Relaxed structures from a DFT study of CH2NH adsorbed on Al/Co-terminated CoAl(110)

They can include metastable forms and reference structures, such as a clean host or a free molecule. Learned potentials proposed many of the starting structures, and made any amorphous part.

A slab (Al32CCo32H3N), relaxed in rev-vdW-DF2 with the first 32 atoms held:
69
Lattice="9.8332 0 0 -3.2777 9.2708 0 0 0 22.5" pbc="T T F"
Al 0 0 6
Co 2.458 0 6
Al 4.917 0 6
Co 7.375 0 6
Co -0.819 2.318 6
Al 1.639 2.318 6
Co 4.097 2.318 6
Al 6.555 2.318 6
Al -1.639 4.635 6
Co 0.819 4.635 6
Al 3.278 4.635 6
Co 5.736 4.635 6
Co -2.458 6.953 6
Al 0 6.953 6
Co 2.458 6.953 6
Al 4.917 6.953 6
Co 0.819 1.159 8.007
Al 3.278 1.159 8.007
Co 5.736 1.159 8.007
Al 8.194 1.159 8.007
Al 0 3.477 8.007
Co 2.458 3.477 8.007
Al 4.917 3.477 8.007
Co 7.375 3.477 8.007
Co -0.819 5.794 8.007
Al 1.639 5.794 8.007
Co 4.097 5.794 8.007
Al 6.555 5.794 8.007
Al -1.639 8.112 8.007
Co 0.819 8.112 8.007
Al 3.278 8.112 8.007
Co 5.736 8.112 8.007
Co 7.371 0.004 9.998
Al 1.642 2.314 9.998
Co 4.12 2.324 10.034
Al 6.55 2.321 10.013
Co 8.998 2.327 10.022
Co 0.811 4.63 10.001
Al 3.265 4.641 10.02
Co 5.732 4.617 10.028
Al 8.19 4.625 10.049
Co -2.445 6.949 9.983
Al 0.002 6.946 10.01
Co 2.452 6.957 9.988
Al 4.921 6.957 9.984
Al -3.261 9.264 10.016
Co -0.807 9.267 9.995
Al 1.639 9.266 10.023
Co 0.875 1.173 11.934
Co 2.427 3.44 11.93
Co 4.115 5.857 11.904
Co 0.814 8.076 11.937
Co 5.738 8.072 11.927
Co 5.826 1.133 12.008
Co -0.793 5.809 11.955
Al 6.581 5.806 12.043
Al 8.314 1.077 12.074
Al 3.317 1.152 12.111
Co 7.35 3.329 12.065
Al -0.004 3.473 12.144
Al 1.668 5.77 12.137
Al -1.642 8.121 12.136
Al 3.286 8.101 12.116
Al 4.796 3.59 12.217
H 5.768 1.283 13.64
C 6.659 2.116 13.591
N 6.134 3.419 13.629
H 7.336 1.841 14.415
H 6.429 4.021 14.405

A slab (Al32CCo32H3N), relaxed in rev-vdW-DF2 with the first 32 atoms held:
69
Lattice="9.8332 0 0 -3.2777 9.2708 0 0 0 22.5" pbc="T T F"
Al 0 0 6
Co 2.458 0 6
Al 4.917 0 6
Co 7.375 0 6
Co -0.819 2.318 6
Al 1.639 2.318 6
Co 4.097 2.318 6
Al 6.555 2.318 6
Al -1.639 4.635 6
Co 0.819 4.635 6
Al 3.278 4.635 6
Co 5.736 4.635 6
Co -2.458 6.953 6
Al 0 6.953 6
Co 2.458 6.953 6
Al 4.917 6.953 6
Co 0.819 1.159 8.007
Al 3.278 1.159 8.007
Co 5.736 1.159 8.007
Al 8.194 1.159 8.007
Al 0 3.477 8.007
Co 2.458 3.477 8.007
Al 4.917 3.477 8.007
Co 7.375 3.477 8.007
Co -0.819 5.794 8.007
Al 1.639 5.794 8.007
Co 4.097 5.794 8.007
Al 6.555 5.794 8.007
Al -1.639 8.112 8.007
Co 0.819 8.112 8.007
Al 3.278 8.112 8.007
Co 5.736 8.112 8.007
Al 4.908 0.005 10.023
Co -0.809 2.317 9.988
Al 1.639 2.314 10.008
Co 4.092 2.32 9.994
Al 6.559 2.319 9.987
Al -1.632 4.635 10.017
Co 0.824 4.636 9.998
Al 3.272 4.624 10.016
Co 5.729 4.633 9.987
Al 4.918 6.948 10.036
Al 0.003 6.952 10.001
Co 2.484 6.96 10.033
Co 7.366 6.967 10.007
Co -0.827 9.27 10.001
Co 4.09 9.253 10.027
Al 6.55 9.266 10.042
Co 0.84 1.183 11.946
Co 5.755 1.222 11.913
Co 7.371 3.442 11.922
Co 2.447 3.451 11.937
Co -0.784 5.811 11.937
Co 0.788 8.08 11.929
Co 4.169 5.75 12.008
Co 5.721 8.005 12.029
Al 3.303 1.141 12.132
Al 8.22 1.169 12.072
Al -0.008 3.492 12.135
Al 4.915 3.48 12.143
Al 6.628 5.726 12.08
Al 1.674 5.789 12.114
Al -1.659 8.114 12.146
Al 3.178 8.216 12.229
N 4.485 7.821 13.579
C 4.33 6.401 13.901
H 4.734 8.429 14.368
H 5.194 6.003 14.461
H 3.417 6.197 14.485

A slab (Al32CCo32H3N), relaxed in rev-vdW-DF2 with the first 32 atoms held:
69
Lattice="9.8332 0 0 -3.2777 9.2708 0 0 0 22.5" pbc="T T F"
Al 0 0 6
Co 2.458 0 6
Al 4.917 0 6
Co 7.375 0 6
Co -0.819 2.318 6
Al 1.639 2.318 6
Co 4.097 2.318 6
Al 6.555 2.318 6
Al -1.639 4.635 6
Co 0.819 4.635 6
Al 3.278 4.635 6
Co 5.736 4.635 6
Co -2.458 6.953 6
Al 0 6.953 6
Co 2.458 6.953 6
Al 4.917 6.953 6
Co 0.819 1.159 8.007
Al 3.278 1.159 8.007
Co 5.736 1.159 8.007
Al 8.194 1.159 8.007
Al 0 3.477 8.007
Co 2.458 3.477 8.007
Al 4.917 3.477 8.007
Co 7.375 3.477 8.007
Co -0.819 5.794 8.007
Al 1.639 5.794 8.007
Co 4.097 5.794 8.007
Al 6.555 5.794 8.007
Al -1.639 8.112 8.007
Co 0.819 8.112 8.007
Al 3.278 8.112 8.007
Co 5.736 8.112 8.007
Co 7.37 0.009 9.983
Al 9.829 0.006 10.013
Al 1.636 2.322 10.007
Co 4.097 2.312 9.997
Al 6.552 2.323 10.017
Co 9.011 2.32 9.995
Al 3.284 4.627 10.016
Co 5.736 4.636 9.993
Al 8.187 4.628 10.006
Co 0.823 4.654 10.028
Co 2.438 6.943 10.026
Al 0.004 6.955 10.025
Al 4.919 6.955 9.995
Co 7.371 6.956 9.989
Co -0.799 9.26 10.019
Al 1.634 9.263 10.047
Co 0.812 1.181 11.931
Co 5.737 1.186 11.943
Co 2.445 3.46 11.936
Co 7.363 3.481 11.947
Co -0.89 5.805 11.9
Co 4.115 5.822 11.914
Co 5.711 8.115 11.933
Al 3.301 8.129 12.03
Al 3.261 1.182 12.134
Al 8.198 1.17 12.139
Al -0.012 3.482 12.128
Al 4.9 3.499 12.14
Al 6.536 5.798 12.148
Al -1.718 8.147 12.08
Co 0.759 8.134 12.133
Al 1.731 5.736 12.232
N 0.883 6.789 13.639
H -0.034 6.487 14.002
C 1.253 8.062 14.077
H 2.305 8.182 14.364
H 0.56 8.581 14.746

A slab (Al32CCo32H3N), relaxed in rev-vdW-DF2 with the first 32 atoms held:
69
Lattice="9.8332 0 0 -3.2777 9.2708 0 0 0 22.5" pbc="T T F"
Al 0 0 6
Co 2.458 0 6
Al 4.917 0 6
Co 7.375 0 6
Co -0.819 2.318 6
Al 1.639 2.318 6
Co 4.097 2.318 6
Al 6.555 2.318 6
Al -1.639 4.635 6
Co 0.819 4.635 6
Al 3.278 4.635 6
Co 5.736 4.635 6
Co -2.458 6.953 6
Al 0 6.953 6
Co 2.458 6.953 6
Al 4.917 6.953 6
Co 0.819 1.159 8.007
Al 3.278 1.159 8.007
Co 5.736 1.159 8.007
Al 8.194 1.159 8.007
Al 0 3.477 8.007
Co 2.458 3.477 8.007
Al 4.917 3.477 8.007
Co 7.375 3.477 8.007
Co -0.819 5.794 8.007
Al 1.639 5.794 8.007
Co 4.097 5.794 8.007
Al 6.555 5.794 8.007
Al -1.639 8.112 8.007
Co 0.819 8.112 8.007
Al 3.278 8.112 8.007
Co 5.736 8.112 8.007
Al 0.006 0.003 10.016
Co 2.469 0.014 9.983
Al 4.929 0.001 10.004
Co -0.819 2.318 9.995
Al 1.64 2.334 10.01
Co 4.096 2.317 9.994
Al 6.55 2.297 10
Al 3.266 4.63 10.001
Co 5.73 4.624 9.994
Al 8.19 4.638 10.034
Co 0.794 4.657 10.019
Co 7.371 6.945 10.008
Al 0 6.955 10.032
Co 2.459 6.953 10.003
Co 4.123 9.252 10.017
Al 4.923 6.956 10.055
Co 5.744 1.135 11.939
Co 0.829 1.21 11.919
Co 7.363 3.392 11.901
Co 2.451 3.497 11.939
Co 4.037 5.736 11.932
Co 0.855 8.162 11.929
Co -0.848 5.8 12.012
Al -1.586 8.165 12.017
Co 5.828 8.168 12.018
Al 8.199 1.149 12.145
Al 3.287 1.189 12.144
Al 4.901 3.432 12.146
Al -0.005 3.484 12.133
Al 6.453 5.697 12.084
Al 1.604 5.812 12.145
Al 3.318 8.091 12.136
N 7.613 6.267 13.478
C 7.016 7.618 13.702
H -1.957 5.779 14.339
H 6.074 7.584 14.275
H -2.135 8.283 14.275
